Relaxed point defects in BaLiTeF (P4/nmm)

Each is one defect in a periodic cell, named by the atoms that it adds and removes. Nearby atoms may have rearranged, and its site needn't be the most stable one. Unless it was free, the lattice is the bulk crystal's, which may come from another functional.

One F vacancy (Ba12F11Li12Te12, charge +1), loosely relaxed in r2SCAN:
47
Lattice="-4.5208 9.0417 0 -4.5208 0 -9.7091 -9.0417 -9.0417 0" pbc="T T T"
Li -10.168 -3.416 -9.678
Li -14.675 -3.343 -9.656
Li -16.948 -1.106 -9.7
Li -12.434 -1.112 -9.704
Li -12.439 3.368 -9.707
Li -10.181 5.632 -9.691
Te -10.152 -1.14 -8.087
Te -5.665 -1.135 -8.093
Te -10.153 3.384 -8.089
Te -5.655 3.405 -8.086
Te -10.179 -5.697 -8.012
Te -14.7 -1.07 -8.007
Ba -12.547 -7.908 -6.377
Ba -12.315 1.129 -6.401
Ba -12.427 -3.386 -6.279
Ba -7.922 -3.397 -6.28
Ba -7.909 1.126 -6.29
Ba -7.9 5.657 -6.273
F -12.496 -1.066 -4.856
F -7.911 -1.139 -4.857
F -10.167 1.142 -4.878
F -5.659 1.117 -4.869
F -12.499 3.325 -4.861
F -7.905 3.389 -4.859
F -10.174 5.648 -4.864
F -7.842 7.968 -4.851
F -12.362 -5.706 -4.849
F -10.184 -3.357 -4.838
F -5.631 5.619 -4.837
Ba -10.169 -1.094 -3.429
Ba -5.651 -1.14 -3.427
Ba -10.174 3.39 -3.433
Ba -5.649 3.356 -3.424
Ba -10.158 -5.512 -3.32
Ba -5.648 7.774 -3.323
Te -12.472 1.136 -1.689
Te -3.337 1.121 -1.715
Te -12.419 -3.381 -1.604
Te -7.902 -3.374 -1.615
Te -7.912 1.128 -1.641
Te -7.919 5.621 -1.633
Li -7.905 -5.653 -0.005
Li -3.39 -1.136 -0.032
Li -10.179 1.136 -0.014
Li -5.62 1.123 -0.044
Li -1.14 1.132 -0.018
Li -3.381 3.372 -0.018

One F vacancy (Ba12F11Li12Te12, charge -1), relaxed in r2SCAN:
47
Lattice="-4.5208 9.0417 0 -4.5208 0 -9.7091 -9.0417 -9.0417 0" pbc="T T T"
Li -10.164 -3.403 -9.707
Li -12.431 -1.135 -9.698
Li -14.698 1.125 -9.678
Li -10.161 1.133 -9.69
Li -12.443 3.391 -9.701
Te -14.689 -1.141 -8.054
Te -10.163 -1.139 -8.081
Te -5.656 -1.128 -8.082
Te -10.168 3.399 -8.069
Te -5.649 3.394 -8.081
Te -10.163 -5.656 -8.047
Ba -12.448 -7.917 -6.272
Ba -12.431 -3.392 -6.319
Ba -7.9 -3.386 -6.31
Ba -12.424 1.127 -6.269
Ba -7.914 1.135 -6.296
Ba -7.92 5.65 -6.312
F -12.476 -5.604 -4.852
F -10.158 -3.372 -4.904
F -12.385 -1.18 -4.856
F -7.903 -1.129 -4.852
F -7.911 3.393 -4.852
F -5.662 5.635 -4.906
F -7.857 -5.598 -4.845
F -5.649 -3.386 -4.849
F -3.439 -1.178 -4.849
F -10.139 1.128 -4.818
F -5.686 1.134 -4.82
Ba -10.168 -5.665 -3.476
Ba -5.654 7.921 -3.467
Ba -10.169 -1.156 -3.413
Ba -5.654 -1.133 -3.403
Ba -10.165 3.392 -3.405
Ba -5.647 3.418 -3.413
Te -12.424 -3.384 -1.635
Te -7.902 -3.378 -1.63
Te -12.417 1.13 -1.631
Te -7.908 1.126 -1.621
Te -3.395 1.134 -1.638
Te -7.907 5.629 -1.636
Li -7.899 -5.662 -0.006
Li -10.174 -3.395 -0.001
Li -12.43 -1.123 -0.005
Li -3.387 -1.123 -0.024
Li -1.126 1.136 -0.009
Li -3.384 3.385 -0.02
Li -5.645 5.649 -0.007

One Te vacancy (Ba12F12Li12Te11, charge +2), loosely relaxed in r2SCAN:
47
Lattice="-4.5208 9.0417 0 -4.5208 0 -9.7091 -9.0417 -9.0417 0" pbc="T T T"
Li -7.915 -1.41 -9.501
Li -10.511 1.146 -9.492
Li -5.315 1.124 -9.483
Li -7.901 3.684 -9.483
Te -10.167 -5.657 -8.111
Te -14.691 -1.137 -8.086
Te -10.171 -1.099 -8.117
Te -5.651 -1.123 -8.1
Te -10.165 3.391 -8.112
Te -5.654 3.366 -8.084
Ba -12.407 -7.911 -6.299
Ba -12.413 -3.414 -6.347
Ba -7.918 -3.404 -6.345
Ba -12.453 1.115 -6.269
Ba -7.915 1.139 -6.266
Ba -7.922 5.7 -6.296
F -10.16 -3.382 -4.909
F -12.408 -1.173 -4.894
F -7.929 -1.15 -4.904
F -10.18 1.136 -4.86
F -12.415 3.399 -4.898
F -7.923 3.431 -4.886
F -10.191 5.645 -4.905
F -5.641 5.643 -4.916
F -10.222 -7.914 -4.762
F -12.428 -5.701 -4.79
F -3.387 -1.072 -4.777
F -5.591 1.135 -4.782
Ba -10.102 -5.582 -3.482
Ba -5.728 -1.19 -3.489
Ba -10.165 -1.135 -3.452
Ba -5.708 3.446 -3.494
Ba -5.573 7.843 -3.497
Ba -10.176 3.397 -3.443
Te -12.42 -3.495 -1.679
Te -7.909 -3.396 -1.665
Te -12.495 1.105 -1.682
Te -7.849 1.16 -1.692
Te -7.913 5.753 -1.69
Li -7.934 3.449 -0.053
Li -5.647 5.651 -0.057
Li -7.89 -5.637 -0.048
Li -10.129 -3.385 -0.018
Li -5.686 -3.391 -0.034
Li -12.397 -1.19 -0.041
Li -7.937 -1.147 -0.049
Li -10.168 1.121 -0.012

One Te vacancy (Ba12F12Li12Te11, charge +1, atomic moments summing to 0.2 μB), loosely relaxed in r2SCAN:
47
Lattice="-4.5208 9.0417 0 -4.5208 0 -9.7091 -9.0417 -9.0417 0" pbc="T T T"
Li -7.913 -1.181 -9.643
Li -10.259 1.138 -9.632
Li -5.567 1.13 -9.631
Li -7.909 3.452 -9.634
Te -10.167 -5.65 -8.092
Te -14.693 -1.14 -8.085
Te -10.162 -1.111 -8.095
Te -5.655 -1.125 -8.097
Te -10.161 3.385 -8.093
Te -5.663 3.38 -8.085
Ba -12.414 -7.901 -6.309
Ba -12.415 -3.423 -6.326
Ba -7.924 -3.4 -6.342
Ba -12.456 1.13 -6.287
Ba -7.904 1.142 -6.277
Ba -7.912 5.679 -6.306
F -10.163 -3.388 -4.877
F -5.665 -3.387 -4.881
F -12.423 -1.16 -4.872
F -7.911 -1.145 -4.881
F -10.178 1.132 -4.862
F -12.423 3.399 -4.873
F -7.909 3.42 -4.868
F -5.642 5.647 -4.875
F -10.208 -7.917 -4.8
F -12.435 -5.686 -4.81
F -3.39 -1.091 -4.812
F -5.606 1.129 -4.807
Ba -10.143 -5.627 -3.46
Ba -5.677 3.406 -3.452
Ba -5.623 7.886 -3.453
Ba -5.682 -1.156 -3.444
Ba -10.159 -1.131 -3.429
Ba -10.167 3.389 -3.429
Te -12.42 -3.457 -1.653
Te -7.912 -3.386 -1.656
Te -12.479 1.109 -1.657
Te -7.861 1.149 -1.669
Te -7.913 5.728 -1.657
Li -7.905 -5.651 -0.024
Li -10.154 -3.394 -0.004
Li -5.663 -3.385 -0.011
Li -12.42 -1.159 -0.021
Li -7.915 -1.128 -0.024
Li -10.166 1.127 -0.012
Li -7.915 3.416 -0.026
Li -5.647 5.649 -0.018

One Te vacancy (Ba12F12Li12Te11, charge -1, atomic moments summing to 0.2 μB), loosely relaxed in r2SCAN:
47
Lattice="-4.5208 9.0417 0 -4.5208 0 -9.7091 -9.0417 -9.0417 0" pbc="T T T"
Li -14.707 -3.42 -9.699
Li -10.158 -3.359 -9.703
Li -10.164 5.643 -9.701
Te -10.169 -5.65 -8.091
Te -14.684 -1.137 -8.08
Te -10.169 -1.12 -8.071
Te -5.642 -1.127 -8.05
Te -5.658 3.382 -8.059
Te -10.175 3.394 -8.035
Ba -12.44 -7.916 -6.317
Ba -12.432 -3.402 -6.276
Ba -7.902 -3.387 -6.305
Ba -12.429 1.137 -6.296
Ba -7.906 1.132 -6.337
Ba -7.914 5.657 -6.28
F -10.188 -7.916 -4.865
F -12.43 -1.138 -4.852
F -7.904 -1.131 -4.861
F -10.164 1.129 -4.87
F -5.637 1.135 -4.862
F -7.92 3.393 -4.863
F -12.424 -5.678 -4.823
F -7.92 -5.646 -4.844
F -10.162 -3.414 -4.841
F -5.658 -3.373 -4.83
F -3.376 -1.103 -4.822
F -5.647 5.667 -4.845
Ba -10.179 -5.708 -3.385
Ba -10.172 -1.117 -3.417
Ba -5.639 -1.079 -3.4
Ba -10.172 3.373 -3.418
Ba -5.654 3.363 -3.403
Ba -5.645 7.948 -3.386
Te -12.4 1.125 -1.651
Te -7.934 1.13 -1.654
Te -12.42 -3.436 -1.65
Te -7.911 -3.382 -1.634
Te -7.92 5.695 -1.637
Li -3.37 -0.921 -0.105
Li -1.157 1.115 -0.056
Li -5.618 1.162 -0.066
Li -3.416 3.181 -0.115
Li -7.928 -5.675 -0.012
Li -12.44 -1.13 -0.02
Li -7.901 -1.101 -0.011
Li -10.169 1.123 -0.026
Li -7.883 3.383 -0.02

One Ba vacancy (Ba11F12Li12Te12, charge -2), relaxed in r2SCAN:
47
Lattice="-4.5208 9.0417 0 -4.5208 0 -9.7091 -9.0417 -9.0417 0" pbc="T T T"
Li -14.695 -3.388 -9.706
Li -12.432 -5.681 -9.649
Li -16.952 -1.091 -9.634
Li -14.731 1.133 -9.608
Li -5.613 1.132 -9.638
Te -10.148 -5.614 -8.075
Te -14.66 -1.152 -8.08
Te -5.695 -1.154 -8.086
Te -10.173 -1.122 -8.12
Te -10.175 3.38 -8.104
Te -5.678 3.411 -8.092
Ba -12.429 -3.439 -6.324
Ba -7.914 -3.388 -6.326
Ba -12.464 1.123 -6.33
Ba -7.891 1.139 -6.348
Ba -7.92 5.699 -6.333
F -10.141 -3.361 -4.871
F -12.391 -1.158 -4.891
F -7.951 -1.141 -4.886
F -10.174 1.125 -4.884
F -12.401 3.406 -4.888
F -7.944 3.415 -4.898
F -10.205 5.626 -4.883
F -5.654 5.653 -4.901
F -12.424 -5.401 -4.694
F -14.406 1.131 -4.686
F -5.94 1.138 -4.706
F -7.912 7.672 -4.708
Ba -10.196 -5.677 -3.489
Ba -5.627 -1.101 -3.511
Ba -10.171 3.382 -3.454
Ba -5.622 3.375 -3.51
Ba -5.669 7.934 -3.504
Ba -10.181 -1.129 -3.433
Te -7.903 -3.404 -1.663
Te -7.908 5.622 -1.66
Te -12.443 -3.337 -1.621
Te -12.406 1.136 -1.602
Te -7.945 1.127 -1.602
Te -3.386 1.131 -1.617
Li -5.632 -3.405 -0.019
Li -7.931 -1.156 -0.018
Li -3.38 -1.154 -0.034
Li -5.656 1.134 -0.024
Li -7.931 3.404 -0.008
Li -3.377 3.424 -0.024
Li -5.67 5.663 -0.011

One interstitial F atom (Ba12F13Li12Te12, charge +1), loosely relaxed in r2SCAN:
49
Lattice="-4.5208 9.0417 0 -4.5208 0 -9.7091 -9.0417 -9.0417 0" pbc="T T T"
Li -14.721 -3.378 -9.693
Li -16.969 -1.137 -9.697
Li -12.536 -1.059 -9.696
Li -10.089 1.013 -9.662
Li -5.614 1.099 -9.665
Li -7.848 3.317 -9.68
Li -7.957 -1.133 -9.516
Li -10.131 5.594 -9.539
Te -9.688 -5.229 -8.747
Te -14.723 -1.083 -8.065
Te -5.532 3.38 -8.063
Te -5.635 -1.139 -8.005
Te -10.048 3.324 -7.972
Te -10.265 -1.057 -7.918
F -10.39 -6.307 -6.765
Ba -7.88 5.627 -6.28
Ba -12.393 -7.958 -6.2
Ba -12.459 -3.42 -6.231
Ba -7.895 -3.378 -6.24
Ba -7.901 1.123 -6.214
Ba -12.561 1.154 -6.225
F -7.927 -5.631 -4.854
F -10.203 -3.448 -4.899
F -10.213 1.125 -4.851
F -12.482 -5.67 -4.795
F -12.512 -1.175 -4.841
F -7.915 -1.144 -4.85
F -5.628 1.099 -4.814
F -7.887 3.406 -4.788
F -10.132 5.609 -4.822
F -5.684 5.611 -4.762
F -14.694 0.991 -4.672
F -7.887 7.802 -4.742
Ba -10.198 -5.689 -3.455
Ba -10.223 -1.154 -3.502
Ba -5.673 -1.17 -3.447
Ba -10.201 3.339 -3.434
Ba -5.638 3.318 -3.39
Ba -5.628 7.859 -3.329
Te -8.036 -3.343 -1.73
Te -7.843 1.027 -1.741
Te -12.489 -3.45 -1.593
Te -3.377 1.016 -1.598
Te -12.429 1.108 -1.642
Te -8.238 5.345 -1.144
Li -7.924 -5.604 -0.155
Li -10.12 1.104 -0.149
Li -7.415 3.009 -0.058
Li -6.055 -2.925 -0.024

One interstitial Te atom (Ba12F12Li12Te13, charge -2), loosely relaxed in r2SCAN:
49
Lattice="-4.5208 9.0417 0 -4.5208 0 -9.7091 -9.0417 -9.0417 0" pbc="T T T"
Li -14.7 -3.402 -9.671
Li -10.122 -3.365 -9.672
Li -7.904 -1.153 -9.707
Li -10.163 1.145 -9.672
Li -12.42 3.446 -9.658
Li -10.187 5.647 -9.697
Li -12.437 -1.189 -9.639
Te -12.326 -7.909 -9.477
Li -5.81 1.133 -9.497
Li -12.4 -5.408 -9.408
Li -16.917 -1.378 -9.414
Li -14.369 1.124 -9.264
Te -10.154 -1.097 -8.095
Te -10.162 3.403 -8.08
Te -5.776 -1.279 -7.96
Te -5.825 3.507 -7.954
Te -9.984 -5.445 -7.907
Te -14.545 -1.334 -7.87
Ba -12.407 -3.5 -6.266
Ba -7.902 -3.292 -6.256
Ba -7.868 1.138 -6.336
Ba -12.405 1.133 -6.234
Ba -3.54 1.109 -6.238
Ba -7.954 5.637 -6.2
F -10.372 -7.901 -5.061
F -7.847 -5.449 -4.977
F -12.373 -1.352 -4.992
F -9.972 1.141 -4.997
F -12.534 -5.677 -4.793
F -5.654 -3.356 -4.758
F -10.152 -3.333 -4.824
F -3.496 -1.158 -4.808
F -7.885 -1.07 -4.782
F -7.895 3.369 -4.799
F -5.674 5.544 -4.795
F -5.759 1.123 -4.742
Ba -5.666 7.881 -3.575
Ba -10.193 -5.629 -3.539
Ba -10.167 -1.114 -3.418
Ba -10.18 3.376 -3.425
Ba -5.682 -1.124 -3.325
Ba -5.678 3.366 -3.327
Te -12.477 1.128 -2.994
Te -12.438 -3.368 -1.625
Te -7.908 -3.418 -1.589
Te -3.363 1.123 -1.608
Te -7.902 5.654 -1.641
Te -7.937 1.131 -1.528
Li -3.403 3.431 -0.003

One interstitial Te atom (Ba12F12Li12Te13, charge -1, atomic moments summing to 0.6 μB), relaxed in r2SCAN:
49
Lattice="-4.5208 9.0417 0 -4.5208 0 -9.7091 -9.0417 -9.0417 0" pbc="T T T"
Li -14.698 -3.397 -9.672
Li -10.13 -3.373 -9.665
Li -12.427 -1.191 -9.652
Li -7.914 -1.151 -9.701
Li -10.157 1.137 -9.672
Li -12.421 3.439 -9.661
Li -7.924 3.432 -9.707
Li -10.196 5.644 -9.69
Li -5.843 1.135 -9.46
Li -12.416 -5.392 -9.394
Li -16.933 -1.42 -9.389
Li -14.336 1.123 -9.288
Te -10.161 -1.11 -8.075
Te -10.167 3.394 -8.069
Te -5.764 -1.252 -7.953
Te -10.027 -5.496 -7.897
Te -14.573 -1.284 -7.872
Te -5.793 3.491 -7.947
Ba -12.529 -7.925 -6.307
Ba -12.422 -3.451 -6.255
Ba -7.9 -3.323 -6.256
Ba -7.882 1.135 -6.309
Ba -12.396 1.132 -6.219
Ba -7.94 5.628 -6.216
F -10.337 -7.91 -5.016
F -12.387 -1.281 -4.952
F -10.018 1.141 -4.953
F -7.859 -5.501 -4.946
F -12.523 -5.685 -4.827
F -5.646 -3.355 -4.772
F -10.158 -3.328 -4.832
F -7.885 -1.085 -4.79
F -3.486 -1.135 -4.835
F -5.699 1.124 -4.782
F -7.894 3.37 -4.801
F -5.674 5.557 -4.794
Ba -5.698 7.86 -3.55
Ba -10.225 -5.598 -3.532
Ba -10.142 -1.132 -3.413
Ba -10.154 3.411 -3.42
Ba -5.679 -1.115 -3.336
Ba -5.67 3.361 -3.341
Te -12.51 1.127 -2.876
Te -12.445 -3.351 -1.622
Te -7.906 -3.43 -1.59
Te -3.35 1.129 -1.606
Te -7.909 5.651 -1.632
Te -7.932 1.13 -1.544
Te -12.313 1.113 -0.006

One interstitial Ba atom (Ba13F12Li12Te12, charge +2), loosely relaxed in r2SCAN:
49
Lattice="-4.5208 9.0417 0 -4.5208 0 -9.7091 -9.0417 -9.0417 0" pbc="T T T"
Li -10.228 1.126 -9.7
Ba -12.471 -7.913 -8.28
Te -5.717 -1.179 -8.209
Te -5.718 3.444 -8.196
Te -10.137 -5.627 -8.113
Te -14.65 -1.158 -8.116
Te -10.181 -1.116 -8.083
Te -10.177 3.369 -8.094
Ba -7.904 -3.394 -6.369
Ba -12.413 -3.376 -6.309
Ba -12.397 1.133 -6.287
Ba -7.936 1.129 -6.325
Ba -7.933 5.641 -6.343
Ba -3.333 1.13 -5.059
F -10.134 -3.383 -4.909
F -12.424 -1.158 -4.876
F -7.907 -1.153 -4.933
F -10.161 1.142 -4.885
F -12.406 3.421 -4.891
F -7.919 3.415 -4.929
F -10.19 5.645 -4.927
F -5.658 5.647 -4.921
F -12.411 -5.451 -4.677
F -5.817 1.132 -4.738
F -7.894 7.699 -4.684
F -14.448 1.123 -4.603
Ba -10.14 -1.126 -3.521
Ba -10.143 3.41 -3.502
Ba -10.027 -5.504 -3.366
Ba -5.759 -1.251 -3.395
Ba -5.789 3.494 -3.381
Ba -5.539 7.751 -3.34
Te -12.417 -3.48 -1.711
Te -7.906 -3.3 -1.694
Te -12.387 1.129 -1.722
Te -7.851 1.127 -1.741
Te -3.509 1.118 -1.739
Te -7.948 5.633 -1.641
Li -7.861 -5.359 -0.169
Li -12.41 -1.429 -0.173
Li -9.879 1.127 -0.174
Li -1.427 1.131 -0.234
Li -10.166 -3.361 -0.083
Li -3.496 -1.164 -0.072
Li -7.865 3.378 -0.054
Li -3.491 3.389 -0.06
Li -5.632 -3.335 -0.005
Li -7.849 -1.094 -0.037
Li -5.686 5.563 -0.042

One interstitial Ba atom (Ba13F12Li12Te12, charge +1, atomic moments summing to 0.5 μB), loosely relaxed in r2SCAN:
49
Lattice="-4.5208 9.0417 0 -4.5208 0 -9.7091 -9.0417 -9.0417 0" pbc="T T T"
Li -10.233 1.125 -9.703
Te -5.749 -1.219 -8.253
Te -10.087 -5.561 -8.172
Te -5.724 3.463 -8.208
Ba -12.453 -7.889 -8.081
Te -14.637 -1.171 -8.139
Te -10.189 -1.115 -8.1
Te -10.182 3.37 -8.106
Ba -7.912 -3.388 -6.378
Ba -7.917 1.128 -6.359
Ba -7.935 5.664 -6.359
Ba -12.406 -3.4 -6.327
Ba -12.435 1.136 -6.318
Ba -3.344 1.097 -4.979
F -10.136 -3.383 -4.898
F -12.413 -1.167 -4.892
F -7.918 -1.143 -4.936
F -10.168 1.138 -4.913
F -12.416 3.416 -4.898
F -7.927 3.42 -4.946
F -10.198 5.648 -4.932
F -5.647 5.646 -4.928
F -12.439 -5.432 -4.663
F -5.881 1.163 -4.701
F -14.399 1.09 -4.57
F -7.864 7.64 -4.634
Ba -10.149 -1.116 -3.518
Ba -10.152 3.399 -3.518
Ba -10.045 -5.536 -3.374
Ba -5.756 -1.232 -3.41
Ba -5.792 3.497 -3.388
Ba -5.517 7.75 -3.332
Te -12.409 -3.461 -1.699
Te -7.905 -3.317 -1.713
Te -12.384 1.13 -1.67
Te -7.873 1.126 -1.727
Te -3.492 1.121 -1.673
Te -7.947 5.631 -1.684
Li -7.807 -5.432 -0.186
Li -12.447 -1.348 -0.169
Li -1.321 1.074 -0.218
Li -9.956 1.183 -0.17
Li -10.16 -3.36 -0.086
Li -3.486 -1.18 -0.089
Li -7.875 3.399 -0.079
Li -3.47 3.392 -0.051
Li -5.696 5.568 -0.065
Li -5.626 -3.331 -0.047
Li -7.869 -1.101 -0.047

F in place of one Te atom (Ba12F13Li12Te11, charge +1), loosely relaxed in r2SCAN:
48
Lattice="-4.5208 9.0417 0 -4.5208 0 -9.7091 -9.0417 -9.0417 0" pbc="T T T"
Li -7.91 -0.843 -9.659
Li -9.901 1.138 -9.658
Li -7.909 3.099 -9.655
Li -5.92 1.128 -9.642
Te -10.159 -5.663 -8.159
Te -14.687 -1.132 -8.138
Te -10.171 -1.113 -8.096
Te -5.655 -1.125 -8.078
Te -10.17 3.389 -8.099
Te -5.666 3.376 -8.054
Ba -12.433 -7.915 -6.366
Ba -12.417 -3.414 -6.38
Ba -7.906 -3.398 -6.401
Ba -7.931 5.679 -6.365
Ba -12.428 1.125 -6.326
Ba -7.914 1.138 -6.26
F -5.646 5.655 -4.953
F -10.158 -3.379 -4.929
F -12.404 -1.171 -4.914
F -7.943 -1.161 -4.9
F -12.409 3.401 -4.917
F -7.94 3.437 -4.884
F -10.192 5.629 -4.913
F -10.224 -7.919 -4.82
F -12.42 -5.703 -4.832
F -3.382 -1.074 -4.822
F -10.184 1.129 -4.843
F -5.587 1.138 -4.797
Ba -10.105 -5.595 -3.53
Ba -5.709 -1.194 -3.534
Ba -5.696 3.461 -3.536
Ba -5.581 7.843 -3.539
Ba -10.18 -1.147 -3.442
Ba -10.187 3.397 -3.442
Te -12.431 -3.575 -1.65
Te -7.911 -3.394 -1.651
Te -12.594 1.101 -1.657
Te -7.768 1.161 -1.673
Te -7.9 5.833 -1.646
F -3.383 1.133 -0.344
Li -10.169 1.12 -0.066
Li -7.87 3.424 -0.057
Li -7.953 -5.678 -0.033
Li -10.18 -3.432 -0.016
Li -5.64 -3.351 -0.032
Li -12.46 -1.174 -0.044
Li -7.881 -1.106 -0.043
Li -5.643 5.65 -0.017

F in place of one Li atom (Ba12F13Li11Te12, charge +4), relaxed in r2SCAN:
48
Lattice="-4.5208 9.0417 0 -4.5208 0 -9.7091 -9.0417 -9.0417 0" pbc="T T T"
Li -12.282 -1.237 -9.668
Li -7.753 -1.198 -9.609
Li -7.813 3.525 -9.638
Li -10.095 5.685 -9.609
Li -9.948 1.118 -9.482
Te -14.255 1.644 -9.301
Li -5.796 1.192 -9.031
Te -14.745 -0.85 -8.226
Te -10.099 -1.185 -8.049
Te -10.071 3.377 -7.971
Te -5.587 3.596 -7.896
Te -5.613 -1.163 -7.847
Ba -12.424 -3.249 -6.269
Ba -7.819 -3.306 -6.175
Ba -12.334 1.153 -6.186
Ba -7.995 5.567 -6.175
Ba -7.868 1.129 -6.132
Ba -3.518 1.126 -6.097
F -10.206 -7.8 -5.03
F -12.418 -5.549 -4.957
F -10.164 -3.311 -4.989
F -5.648 5.679 -4.953
F -7.931 -5.618 -4.877
F -10.104 1.11 -4.857
F -3.447 -1.164 -4.836
F -12.448 -1.083 -4.833
F -5.651 -3.436 -4.725
F -7.861 -1.114 -4.681
F -7.895 3.364 -4.705
F -5.655 1.135 -4.545
Ba -10.222 -5.475 -3.56
Ba -5.716 7.835 -3.553
Ba -10.192 -1.097 -3.379
Ba -10.213 3.31 -3.367
Ba -5.582 3.532 -3.444
Ba -5.598 -1.24 -3.348
F -11.269 1.069 -2.323
Te -8.917 -7.898 -1.623
Te -7.884 -3.433 -1.574
Te -12.448 -3.313 -1.639
Te -7.869 5.6 -1.559
Te -7.809 1.151 -1.524
Te -2.922 1.166 -1.491
Li -8.314 -5.677 -0.16
Li -10.206 -3.359 -0.105
Li -5.598 -3.197 -0.14
Li -12.691 -1.084 -0.037
Li -7.442 3.479 -0.036

F in place of one Li atom (Ba12F13Li11Te12, charge -2), relaxed in r2SCAN:
48
Lattice="-4.5208 9.0417 0 -4.5208 0 -9.7091 -9.0417 -9.0417 0" pbc="T T T"
Li -10.21 -3.338 -9.657
Li -7.928 -1.098 -9.681
Te -10.218 -1.059 -8.077
Te -5.645 -1.091 -8.081
Te -10.192 3.418 -8.089
Te -5.657 3.426 -8.126
Te -10.179 -5.582 -8.004
Te -14.699 -1.13 -7.581
Ba -12.442 -7.878 -6.319
Ba -12.433 -3.37 -6.252
Ba -7.93 -3.327 -6.308
Ba -12.465 1.175 -6.279
Ba -7.91 1.165 -6.321
Ba -7.934 5.675 -6.281
F -7.901 -5.589 -4.876
F -5.669 -3.369 -4.856
F -7.888 -1.082 -4.876
F -5.656 1.144 -4.884
F -10.166 1.194 -4.9
F -7.924 3.412 -4.883
F -10.218 -7.819 -4.827
F -12.46 -5.653 -4.848
F -10.154 -3.34 -4.839
F -12.395 -1.093 -4.817
F -3.477 -1.104 -4.803
F -5.694 5.6 -4.805
Ba -5.67 7.936 -3.488
Ba -10.181 -5.6 -3.405
Ba -10.15 -1.065 -3.434
Ba -5.68 -1.11 -3.376
Ba -10.163 3.396 -3.392
Ba -5.675 3.386 -3.402
Te -12.515 1.203 -1.756
Te -12.53 -3.434 -1.701
Te -7.809 -3.436 -1.682
Te -7.859 1.224 -1.719
Te -3.399 1.139 -1.62
Te -7.934 5.692 -1.617
F -10.152 -1.343 -0.914
Li -10.169 -3.101 -0.157
Li -11.781 -0.884 -0.166
Li -8.502 -0.924 -0.14
Li -7.833 -5.686 -0.032
Li -5.702 1.147 -0.026
Li -1.092 1.131 -0.039
Li -8.01 3.37 -0.005
Li -3.397 3.426 -0.029
Li -5.642 5.713 -0.009

F in place of one Li atom (Ba12F13Li11Te12, charge +3, atomic moments summing to 0.6 μB), loosely relaxed in r2SCAN:
48
Lattice="-4.5208 9.0417 0 -4.5208 0 -9.7091 -9.0417 -9.0417 0" pbc="T T T"
Li -17.1 -1.088 -9.676
Li -7.782 3.508 -9.652
Li -12.029 3.591 -9.708
Li -12.404 -1.228 -9.605
Li -7.759 -1.198 -9.632
Li -10.072 5.711 -9.648
Li -9.998 1.117 -9.491
Te -14.366 2.185 -9.233
Li -5.789 1.144 -9.074
Te -10.076 -1.221 -8.087
Te -14.767 -1.009 -8.064
Te -10.047 3.388 -8.011
Te -5.63 -1.181 -7.857
Te -5.548 3.51 -7.917
Ba -12.446 -3.264 -6.302
Ba -12.355 1.145 -6.263
Ba -7.809 -3.329 -6.191
Ba -3.473 1.102 -6.161
Ba -7.953 5.596 -6.204
Ba -7.87 1.113 -6.149
F -10.188 -7.787 -5.029
F -12.409 -5.574 -4.961
F -10.165 -3.317 -4.997
F -7.922 -5.634 -4.893
F -12.419 -1.085 -4.861
F -10.116 1.116 -4.875
F -5.626 5.604 -4.911
F -3.46 -1.161 -4.825
F -7.868 -1.122 -4.684
F -7.883 3.353 -4.719
F -10.161 5.605 -4.735
F -5.646 1.107 -4.579
Ba -10.217 -5.492 -3.555
Ba -5.691 7.832 -3.597
Ba -10.197 -1.088 -3.371
Ba -5.576 3.464 -3.409
Ba -5.603 -1.235 -3.346
Ba -10.205 3.303 -3.346
F -11.284 1.053 -2.321
Te -8.914 -7.924 -1.662
Te -7.903 -3.418 -1.589
Te -12.422 -3.327 -1.638
Te -7.83 5.654 -1.616
Te -2.959 1.155 -1.507
Te -7.977 1.225 -1.34
Li -8.206 -5.723 -0.177
Li -5.582 -3.3 -0.156
Li -10.19 -3.326 -0.011

F in place of one Ba atom (Ba11F13Li12Te12, charge -1), loosely relaxed in r2SCAN:
48
Lattice="-4.5208 9.0417 0 -4.5208 0 -9.7091 -9.0417 -9.0417 0" pbc="T T T"
F -16.475 1.124 -9.702
Li -10.223 1.127 -9.705
Li -10.206 5.687 -9.665
Li -14.679 -3.38 -9.609
Li -10.17 -3.43 -9.63
Li -12.471 -1.177 -9.648
Li -5.832 1.128 -9.642
Li -12.475 3.396 -9.641
Li -16.887 -0.886 -9.371
Li -12.371 -5.967 -9.342
Li -14.638 1.121 -9.301
Te -10.182 -1.12 -8.065
Te -5.706 -1.117 -8.075
Te -10.189 3.381 -8.077
Te -5.694 3.368 -8.079
Te -10.104 -5.607 -7.89
Te -14.615 -1.171 -7.875
Ba -12.451 -3.441 -6.293
Ba -7.889 -3.365 -6.303
Ba -12.399 1.136 -6.263
Ba -7.881 1.136 -6.3
Ba -7.943 5.681 -6.349
F -5.679 -3.402 -4.862
F -10.147 -3.317 -4.86
F -7.956 3.421 -4.864
F -5.696 5.569 -4.884
F -7.903 -5.6 -4.814
F -12.401 -1.173 -4.816
F -7.95 -1.148 -4.845
F -10.173 1.14 -4.817
F -7.964 7.637 -4.686
F -12.454 -5.377 -4.625
F -5.978 1.124 -4.617
F -13.82 1.14 -3.985
Ba -5.749 7.737 -3.478
Ba -10.262 -5.471 -3.396
Ba -10.144 -1.143 -3.405
Ba -5.673 -1.12 -3.442
Ba -5.66 3.348 -3.439
Ba -10.167 3.437 -3.43
Te -12.713 1.155 -2.024
Te -3.442 1.144 -1.642
Te -7.935 5.598 -1.579
Te -7.889 -3.457 -1.542
Te -12.44 -3.234 -1.503
Te -8.089 1.122 -1.52
Li -3.42 -1.142 -0.007
Li -3.409 3.442 -0.007
